Relaxed structures from a DFT study of an O vacancy near the interface of amorphous HfO2 on amorphous InGaZn4O7

They can include metastable forms and reference structures, such as a clean host or a free molecule. Learned potentials proposed many of the starting structures, and made any amorphous part.

A periodic cell (Ga22Hf80In22O313Zn88, charge +1, net moment 1 μB), relaxed in HSE06:
525
Lattice="11 11 0 -11 11 0 0 0 26.5684" pbc="T T T"
O -6.592 8.625 0.096
O 4.407 8.628 0.1
O 2.958 6.498 0.631
O -0.044 7.123 0.555
O 2.957 17.494 0.632
O -0.044 18.124 0.55
In 1.468 2.534 0.845
In 1.474 13.532 0.845
O -4.208 8.986 0.886
O 6.797 8.986 0.881
O -1.273 9.506 0.899
O -1.275 20.509 0.885
Zn 0.166 10.805 1.044
Zn 0.162 21.808 1.046
Zn -3.651 7.117 1.106
Zn -3.659 18.11 1.092
O -4.829 5.562 1.313
Zn 2.849 8.4 1.348
O -4.833 16.551 1.309
Zn -8.144 8.401 1.356
Zn -5.103 12.808 1.419
Zn 5.894 12.811 1.418
O 1.319 4.497 1.465
O -9.135 9.991 1.489
O 1.86 9.984 1.518
In 7.999 10.533 1.547
O -5.845 10.995 1.495
O 5.155 10.995 1.503
O 1.31 15.496 1.466
In -3.006 10.528 1.556
Zn 4.407 6.024 1.926
Zn 4.41 17.031 1.936
O -0.138 1.611 2.02
O -0.132 12.604 2.014
Zn -0.821 7.93 2.195
Zn -7.68 11.093 2.164
Zn 3.321 11.084 2.18
Zn -0.819 18.93 2.183
O -3.184 12.448 2.279
O 7.812 12.45 2.28
Zn 5.561 9.195 2.443
Zn -5.447 9.19 2.452
O -8.39 12.895 2.488
O 2.624 12.888 2.48
O -5.614 14.238 2.603
O 5.384 14.255 2.585
O -2.125 4.136 2.717
Zn -4.099 4.391 2.709
O -2.117 15.128 2.695
Zn -4.095 15.377 2.699
Ga -1.706 2.377 2.762
O -2.57 7.269 2.799
O -6.75 7.853 2.806
O 4.26 7.855 2.796
Ga -1.697 13.369 2.76
O -2.567 18.248 2.775
Zn 1.486 5.195 3.214
Zn 1.479 16.2 3.216
O 3.464 5.481 3.63
O -3.961 9.973 3.562
O 7.061 9.971 3.557
O 3.457 16.484 3.629
Zn 0.976 1.885 3.728
O 0.111 6.495 3.673
Zn 0.986 12.877 3.716
In -7.276 14.235 3.743
In 3.731 14.241 3.738
O 0.111 17.515 3.675
O -0.728 20.177 3.934
O -0.715 9.154 3.972
O -7.027 10.582 4.01
O 3.981 10.572 4.031
In -1.978 5.73 4.134
In -1.971 16.707 4.123
Zn -2.779 8.718 4.446
Zn 8.209 8.652 4.376
Zn -5.233 11.226 4.396
Zn 5.783 11.227 4.39
O 1.732 14.557 4.441
O -1.046 1.892 4.5
O 1.724 3.574 4.464
Ga 3.732 7.165 4.468
O -1.025 12.891 4.495
Ga 3.697 18.164 4.487
O -3.94 4.918 4.639
O -3.935 15.892 4.624
O 2.203 19.354 4.64
O 2.203 8.325 4.657
Zn -0.819 10.945 4.733
Zn 10.133 10.95 4.724
Ga 0.401 7.906 4.839
Ga 0.407 18.949 4.795
O 5.013 13.09 5.032
O -9.721 11.342 5.116
O 1.278 11.311 5.103
O -6.019 13.079 5.053
Ga 2.734 10.037 5.198
Ga -8.274 10.061 5.185
Zn -4.685 14.388 5.485
Zn 6.345 14.392 5.501
O -2.726 7.226 5.702
O -5.968 7.439 5.7
O 5.053 7.416 5.697
O -2.74 18.205 5.66
Zn 0.972 4.693 5.946
O -1.024 4.974 5.89
Zn 0.995 15.664 5.933
O -1.001 15.954 5.86
O -2.192 10.511 6.018
Zn -1.469 3.057 6.095
Zn -4.534 6.164 6.091
O 8.925 10.477 6.149
Zn -1.458 14.058 6.083
Zn -4.485 17.153 6.089
O -5.019 10.873 6.405
O 6.022 10.87 6.38
O 2.242 17.026 6.449
O 2.209 6.074 6.5
O 0.036 18.937 6.585
Ga 1.173 1.364 6.676
Ga 1.185 12.348 6.656
O -3.267 13.471 6.748
Zn -5.691 9.019 6.799
Zn 5.402 9.001 6.774
Zn -6.378 12.297 6.782
Zn 4.673 12.323 6.763
O 7.741 13.45 6.753
O 0.408 2.988 6.944
O 3.348 9.502 6.896
O -7.672 9.641 6.898
Ga -3.396 11.591 6.936
O 0.429 13.972 6.934
O -5.676 15.521 6.898
O 5.327 15.524 6.906
Ga 7.68 11.538 6.96
In -1.562 17.57 7.317
In -1.657 6.519 7.369
O 2.855 12.117 7.388
Zn -0.831 20.57 7.381
Zn 3.663 5.237 7.504
O -8.177 12.214 7.487
Zn 3.661 16.269 7.518
Zn 2.23 7.642 7.649
Zn -1.277 9.975 7.632
Zn 1.854 18.527 7.678
O 0.185 0.252 7.758
O 0.157 11.286 7.754
O -3.447 5.552 8.031
O -3.397 16.549 7.976
O -4.693 8.362 8.392
O 6.369 8.368 8.386
In -4.432 14.68 8.422
In 6.546 14.668 8.445
Ga -8.383 10.457 8.494
Ga 2.697 10.462 8.466
O -5.702 12.997 8.481
O 5.232 13.022 8.509
O -1.544 8.354 8.623
Zn 0.621 3.901 8.734
O -0.383 5.568 8.742
O -2.871 11.149 8.654
Zn 0.628 14.879 8.727
O -0.335 16.569 8.723
O 1.522 9.036 8.778
O 7.694 11.281 8.765
O -1.607 19.389 8.767
O 2.591 4.152 8.947
O 3.622 6.88 8.916
O 3.486 17.87 8.912
O 1.462 20.043 8.87
O 2.589 15.116 8.951
Zn 3.34 13.349 9.241
Zn -7.718 13.358 9.205
Ga 0.231 0.92 9.478
Zn -6.421 8.355 9.516
Zn 4.69 8.388 9.534
Ga 0.31 11.927 9.485
O 4.219 10.261 9.606
Zn 5.767 11.543 9.626
In -4.258 17.473 9.618
In -4.313 6.451 9.688
O -6.881 10.237 9.658
O -0.32 2.593 9.83
In -3.412 9.359 9.812
In 7.73 9.357 9.821
O 2.102 11.764 9.831
O -0.321 13.569 9.827
Zn -5.534 11.726 9.899
O -8.979 11.762 9.901
O -5.616 15.884 10.049
O 5.335 15.874 10.065
In -0.033 8.879 10.184
Zn -2.709 12.346 10.339
In -0.073 19.931 10.323
O -0.737 10.8 10.416
O 10.088 10.867 10.393
Zn 8.27 12.365 10.449
O -3.612 14.105 10.373
O 7.366 14.127 10.412
In 3.348 5.495 10.488
Ga -0.74 5.913 10.488
In 3.291 16.485 10.49
Ga -0.73 16.907 10.459
O -2.585 6.112 10.897
O -4.983 7.996 10.898
O 6.096 7.981 10.901
O -2.572 17.106 10.876
O -4.132 11.027 10.988
O -6.837 13.044 10.984
O 0.52 7.121 11.055
O 6.929 10.981 11.11
O 4.096 13.076 11.07
O 0.519 18.098 11.059
O -2.122 8.861 11.406
Zn 5.583 14.334 11.4
Zn -5.387 14.371 11.382
O -2.051 19.851 11.507
In -7.776 10.909 11.584
In 3.37 10.978 11.553
Zn -2.574 15.253 11.619
Zn -2.577 4.26 11.654
O -0.57 4.554 11.729
O -0.581 15.539 11.706
Zn -0.227 2.625 11.793
Zn -0.247 13.612 11.79
O 1.658 9.803 11.94
O -9.488 9.749 11.954
O 2.336 4.553 12.076
O 3.718 6.901 12.091
O 2.293 15.589 12.108
O 3.696 17.906 12.093
Zn 2.062 7.958 12.18
Zn -1.529 10.574 12.203
O -1.933 12.547 12.242
Zn 2.021 18.903 12.177
Zn 9.405 10.615 12.259
O 9.087 12.603 12.311
Zn -8.212 13.631 12.408
Zn 2.754 13.659 12.415
Zn -2.706 7.412 12.555
Ga -5.87 7.949 12.643
Ga 5.17 7.94 12.615
O 4.739 9.732 12.596
O -6.292 9.755 12.594
Zn -2.702 18.368 12.552
Zn -4.616 10.781 12.895
O 1.032 1.818 12.974
Zn 6.386 10.78 12.962
O 1.025 12.821 12.969
Zn 0.555 5.438 13.095
Zn 0.53 16.433 13.087
O -5.854 15.003 13.17
O 5.146 15.009 13.189
O -4.456 7.022 13.429
O 6.551 7.01 13.442
O -7.3 11.963 13.412
O 3.732 11.929 13.477
O -2.827 15.068 13.537
O -2.818 4.096 13.571
Zn 3.479 5.101 13.634
Zn 1.064 10.842 13.682
Zn -10 10.859 13.739
O -4.472 12.603 13.735
Zn 3.476 16.093 13.65
O 1.4 7.099 13.774
O 6.547 12.615 13.795
Ga -2.734 13.238 13.819
O 1.37 18.099 13.798
O -1.453 6.659 13.878
O -0.785 9.941 13.851
Ga 8.274 13.269 13.884
O -1.449 17.634 13.885
O -0.817 20.963 13.896
Zn -4.509 5.083 13.987
Zn -4.499 16.068 13.988
O -3.807 9.588 14.231
Zn -0.242 8.104 14.344
O 7.173 9.581 14.301
O 2.957 3.192 14.418
O 2.958 14.187 14.412
Zn -0.276 19.108 14.353
O -0.072 4.26 14.641
Zn -6.924 10.271 14.614
Zn 4.078 10.253 14.622
O -0.081 15.24 14.637
O -6.483 8.192 14.692
O 4.522 8.193 14.721
Hf -6.189 13.24 14.67
Hf 4.812 13.229 14.695
O -8.808 9.724 14.884
O 2.188 9.706 14.9
Hf 1.136 2.684 14.989
Hf 1.137 13.675 14.984
O -1.709 12.503 15.15
O 9.311 12.524 15.2
Hf -1.724 5.257 15.354
O 3.108 5.747 15.445
Hf 2.581 7.703 15.436
Hf -2.251 10.321 15.35
Hf 8.738 10.318 15.402
Hf -1.716 16.243 15.365
Hf 2.569 18.71 15.422
Hf -4.486 7.837 15.53
Hf 6.518 7.834 15.542
O 3.099 16.756 15.457
O -3.73 5.89 15.621
O 0.974 11.841 15.585
O -10.024 11.85 15.603
O -3.723 16.88 15.622
O -6.23 11.68 15.987
O 4.77 11.685 16.031
O -5.889 14.755 16.029
O -2.537 8.347 16.104
O 5.096 14.766 16.051
O -2.518 19.333 16.123
O -2.804 3.759 16.238
O 0.65 7.916 16.162
O -2.804 14.745 16.224
O 0.649 18.948 16.165
O -3.465 11.446 16.531
O -0.74 9.979 16.59
O 7.533 11.467 16.556
O -0.747 20.99 16.637
O 1.819 3.307 16.809
O 1.817 14.302 16.805
Hf -9.687 10.271 16.877
Hf 1.311 10.271 16.865
O -5.605 6.581 17.01
O 5.391 6.566 17.015
O -5.139 9.109 16.985
O 5.877 9.098 17.014
Hf 3.381 4.617 17.126
O -1.186 6.027 17.133
Hf 3.375 15.617 17.133
O -1.165 17.019 17.133
O -8.092 8.766 17.181
O 2.906 8.76 17.195
Hf -2.275 13.052 17.211
Hf 8.73 13.07 17.237
Hf -4.405 4.71 17.382
Hf -4.401 15.702 17.373
Hf -0.908 8.037 17.46
Hf -0.89 19.028 17.484
Hf -5.152 11.068 17.657
Hf 5.847 11.068 17.676
O -0.754 3.508 18.063
O -9.057 11.699 18.079
O 1.935 11.697 18.072
O -0.762 14.496 18.052
Hf -6.524 7.923 18.184
Hf 4.482 7.921 18.19
O -0.847 1.03 18.3
O 2.981 6.216 18.308
O -0.853 12.017 18.278
O -3.758 13.844 18.318
O 7.242 13.865 18.338
O 2.981 17.224 18.314
Hf 0.903 2.301 18.516
Hf 0.897 13.298 18.51
O -6.116 15.248 18.488
O 4.881 15.264 18.502
O 0.318 9.393 18.637
O 0.341 20.391 18.65
O -3.322 5.807 18.747
O -3.316 16.792 18.732
O -2.254 8.66 18.911
O -2.243 19.665 18.923
O -6.263 9.876 18.957
O 4.734 9.873 18.971
O -3.509 11.279 18.995
O 7.497 11.291 19.013
O 2.321 3.795 19.202
Hf -1.452 5.091 19.192
O -5.915 12.48 19.199
O 5.086 12.481 19.21
O 2.318 14.797 19.195
Hf -1.451 16.081 19.185
O 0.312 6.862 19.337
O 0.306 17.864 19.333
Hf -1.644 10.597 19.566
Hf 9.36 10.605 19.573
O -5.364 7.424 19.83
O 5.645 7.42 19.833
Hf 1.853 5.673 20.074
Hf -6.819 14.219 20.085
Hf 4.181 14.221 20.088
Hf 1.851 16.675 20.074
Hf -3.338 7.678 20.289
Hf 7.667 7.688 20.299
Hf -3.8 12.975 20.305
Hf 7.203 12.98 20.324
O -2.351 3.627 20.381
Hf 1.064 8.756 20.363
O -2.355 14.62 20.369
Hf 1.069 19.76 20.378
O 0.63 1.993 20.519
Hf -6.647 10.963 20.548
O 0.62 12.99 20.512
O 2.763 7.563 20.605
O -8.603 10.3 20.571
O 2.392 10.297 20.568
Hf 4.349 10.964 20.556
O 2.76 18.564 20.612
O -0.055 4.67 20.727
O -0.058 15.667 20.723
O -2.023 12.113 20.835
O -2.01 6.396 20.921
O 8.982 12.117 20.85
O -2.014 17.392 20.918
O -0.127 10.329 21.046
O -5.106 14.404 21.097
O 5.89 14.408 21.105
O -0.124 21.334 21.054
O 3.564 4.98 21.183
O -7.671 12.656 21.175
O 3.321 12.657 21.173
O 3.559 15.979 21.183
O -2.648 9.507 21.281
O 8.351 9.511 21.287
O -4.843 11.511 21.419
O 6.153 11.512 21.428
Hf -0.987 2.729 21.57
Hf -0.999 13.725 21.569
Hf -6.308 7.386 21.665
Hf 4.693 7.384 21.664
Hf -9.42 11.707 21.837
Hf 1.573 11.706 21.83
O -6.281 9.44 21.885
O 4.716 9.439 21.89
O -0.045 7.98 22.065
O -0.05 18.983 22.07
O -4.285 7.976 22.152
O 6.713 7.979 22.156
O 1.405 5.944 22.307
O 1.4 16.945 22.305
Hf -0.773 5.887 22.449
Hf -0.773 16.885 22.447
O -5.266 5.884 22.639
O 5.736 5.883 22.641
Hf -4.397 10.032 22.701
Hf 6.598 10.034 22.71
O -3.145 13.532 22.655
O 7.844 13.532 22.66
Hf -1.11 9.857 22.847
O -0.156 1.156 22.943
O -0.16 12.154 22.938
Hf -1.114 20.863 22.85
O 1.737 3.264 22.97
O -9.377 9.725 23.009
O 1.611 9.726 23.007
O 1.736 14.266 22.97
Hf -4.459 15.068 22.954
Hf 6.537 15.072 22.961
Hf 2.957 4.686 23.134
Hf 2.955 15.688 23.134
O -0.698 3.942 23.193
O -0.7 14.941 23.189
O 3.56 7.29 23.349
O -2.723 5.493 23.422
O -2.724 16.492 23.419
O 3.559 18.285 23.351
Hf 1.53 7.71 23.463
O -2.714 10.883 23.547
Hf 1.528 18.71 23.466
O 8.282 10.886 23.553
O -6.378 14.487 23.623
O 4.619 14.489 23.626
O -2.16 8.271 23.789
O -8.642 12 23.779
O 2.358 11.999 23.772
O -2.168 19.278 23.792
Hf -3.881 7.079 24.091
Hf -3.882 18.076 24.09
O -5.267 11.602 24.227
O 5.729 11.597 24.229
Hf 0.543 2.473 24.486
O -0.036 6.724 24.485
O -4.936 8.896 24.483
O 6.055 8.892 24.488
Hf 0.542 13.474 24.484
O -0.041 17.723 24.481
Hf -3.239 12.509 24.633
Hf 7.758 12.515 24.634
O -0.222 9.674 24.745
O -0.218 20.671 24.741
O 2.462 5.692 24.849
Hf -6.941 12.893 24.848
Hf 4.056 12.894 24.848
O 2.457 16.69 24.85
Zn -1.859 4.143 24.884
O -3.819 14.579 24.946
Zn -1.86 15.142 24.882
Hf -9.16 10.441 24.994
Hf 1.837 10.444 24.987
O 7.181 14.583 24.953
O -1.458 2.108 25.095
O -1.456 13.107 25.094
O -5.397 6.125 25.246
O 5.602 6.126 25.248
O 2.151 8.425 25.277
O 2.151 19.421 25.278
Hf -7.084 7.168 25.446
Hf 3.919 7.174 25.442
O 2.399 2.91 25.594
Hf -1.146 8.1 25.647
O 2.398 13.91 25.593
Hf -1.149 19.1 25.643
O -0.007 4.11 25.741
O -7.332 11.031 25.74
O 3.663 11.032 25.742
O -0.008 15.111 25.735
O -2.803 6.999 25.909
O -2.802 17.991 25.903
O 0.82 0.893 26.046
Hf -5.431 10.197 26.036
Hf 5.565 10.2 26.036
O 0.822 11.891 26.045
Zn -5.087 15.407 26.243
O -3.707 11.395 26.298
O 7.285 11.401 26.3
Zn 5.914 15.411 26.252
Hf 1.093 5.652 26.389
O -5.891 13.614 26.37
O 5.11 13.615 26.366
Hf 1.091 16.65 26.392
